Relaxed structures: MgZnGeS4

In MgZnGeS4, a fraction x of the S atoms was replaced by Se. Every composition used one cell of 7 atoms with 4 of these sites, and the atoms and the lattice relaxed.

MgZnGeS4 (I-4), relaxed in PBEsol (our DFT code):
{"group": "I-4", "cell": {"a": 5.374, "c": 10.279}, "sites": [["Ge", "2b", 0, 0, 0.5], ["Mg", "2a", 0, 0, 0], ["S", "8g", 0.2194, 0.243, 0.3661], ["Zn", "2d", 0, 0.5, 0.75]]}

MgZnGeS4 (I-4), relaxed in PBEsol+D3(BJ) (GPAW):
{"group": "I-4", "cell": {"a": 5.301, "c": 10.104}, "sites": [["Ge", "2b", 0, 0, 0.5], ["Mg", "2a", 0, 0, 0], ["S", "8g", 0.215, 0.2499, 0.3632], ["Zn", "2d", 0, 0.5, 0.75]]}

MgZnGeS4 (I-4), relaxed in WC (SIESTA):
{"group": "I-4", "cell": {"a": 5.374, "c": 10.211}, "sites": [["Ge", "2b", 0, 0, 0.5], ["Mg", "2a", 0, 0, 0], ["S", "8g", 0.214, 0.2495, 0.3618], ["Zn", "2d", 0, 0.5, 0.75]]}

MgZnGeSeS3 (P1), relaxed in r2SCAN (our DFT code):
7
Lattice="-0.004 5.2733 -3.8653 -0.0646 5.3036 3.9066 3.8882 -5.3137 -0.051" pbc="T T T"
S 3.811 1.303 -1.848
Ge 3.851 -0.033 -0.058
S 2.079 -1.39 0.013
S 1.723 3.901 -0.038
Mg 3.818 5.211 0.028
Se 0.079 6.751 1.834
Zn 1.847 2.66 1.947

MgZnGeSeS3 (P1), relaxed in WC (SIESTA):
7
Lattice="0.012 5.1572 -3.8348 -0.0604 5.1934 3.8849 3.8576 -5.1927 -0.0612" pbc="T T T"
Mg 0.015 5.102 -3.792
S 3.71 1.37 -1.854
Ge 3.83 -0.023 -0.072
S 1.734 3.741 -0.112
S 2.07 -1.441 0.087
Se 0.161 6.682 1.837
Zn 1.83 2.613 1.937

MgZnGeSe2S2 (C2), relaxed in PBEsol+D3(BJ) (GPAW):
{"group": "C2", "cell": {"a": 7.653, "b": 10.312, "c": 5.352, "beta": 133.92}, "sites": [["Ge", "2a", 0, 0.499, 0], ["Mg", "2a", 0, 0.9889, 0], ["S", "4c", 0.2407, 0.3634, 0.0252], ["Se", "4c", 0.2118, 0.6411, 0.4778], ["Zn", "2b", 0, 0.2532, 0.5]]}

MgZnGeSe2S2 (C2), relaxed in r2SCAN (our DFT code):
{"group": "C2", "cell": {"a": 7.781, "b": 10.673, "c": 5.476, "beta": 133.8}, "sites": [["Ge", "2a", 0, 0.4981, 0], ["Mg", "2a", 0, 0.9907, 0], ["S", "4c", 0.2304, 0.3696, 0.0053], ["Se", "4c", 0.2195, 0.6339, 0.4721], ["Zn", "2b", 0, 0.2542, 0.5]]}

MgZnGeSe2S2 (C2), relaxed in WC (SIESTA):
{"group": "C2", "cell": {"a": 7.751, "b": 10.429, "c": 5.439, "beta": 133.78}, "sites": [["Ge", "2a", 0, 0.4982, 0], ["Mg", "2a", 0, 0.9901, 0], ["S", "4c", 0.2402, 0.3614, 0.0246], ["Se", "4c", 0.2111, 0.6417, 0.4758], ["Zn", "2b", 0, 0.2554, 0.5]]}

MgZnGeSe3S (P1), relaxed in r2SCAN (our DFT code):
7
Lattice="0.0058 5.4348 -3.9652 0.0471 5.4044 3.924 3.95 -5.4001 0.0413" pbc="T T T"
Se 3.875 1.513 -1.794
Se 1.892 3.977 -0.119
Ge 0.028 5.432 0.015
Se 2.118 -1.439 0.132
S 0.066 6.792 1.8
Zn 2.065 2.689 1.963
Mg 0.047 5.451 3.879

MgZnGeSe3S (P1), relaxed in WC (SIESTA):
7
Lattice="-0.0109 5.3246 -3.946 0.033 5.29 3.8987 3.9372 -5.2995 0.0456" pbc="T T T"
Se 3.774 1.545 -1.789
Se 1.865 3.804 -0.203
Ge 3.948 0.021 0.068
Se 2.084 -1.495 0.21
S 0.136 6.746 1.795
Zn 2.057 2.62 1.948
Mg 3.964 0.038 3.893

MgZnGeSe4 (I-4), relaxed in PBEsol+D3(BJ) (GPAW):
{"group": "I-4", "cell": {"a": 5.532, "c": 10.613}, "sites": [["Ge", "2b", 0, 0, 0.5], ["Mg", "2a", 0, 0, 0], ["Se", "8g", 0.2107, 0.2576, 0.3592], ["Zn", "2d", 0, 0.5, 0.75]]}

MgZnGeSe4 (I-4), relaxed in r2SCAN (our DFT code):
{"group": "I-4", "cell": {"a": 5.662, "c": 10.968}, "sites": [["Ge", "2b", 0, 0, 0.5], ["Mg", "2a", 0, 0, 0], ["Se", "8g", 0.2198, 0.2456, 0.3659], ["Zn", "2d", 0, 0.5, 0.75]]}

MgZnGeSe4 (I-4), relaxed in WC (SIESTA):
{"group": "I-4", "cell": {"a": 5.626, "c": 10.746}, "sites": [["Ge", "2b", 0, 0, 0.5], ["Mg", "2a", 0, 0, 0], ["Se", "8g", 0.211, 0.2567, 0.3581], ["Zn", "2d", 0, 0.5, 0.75]]}
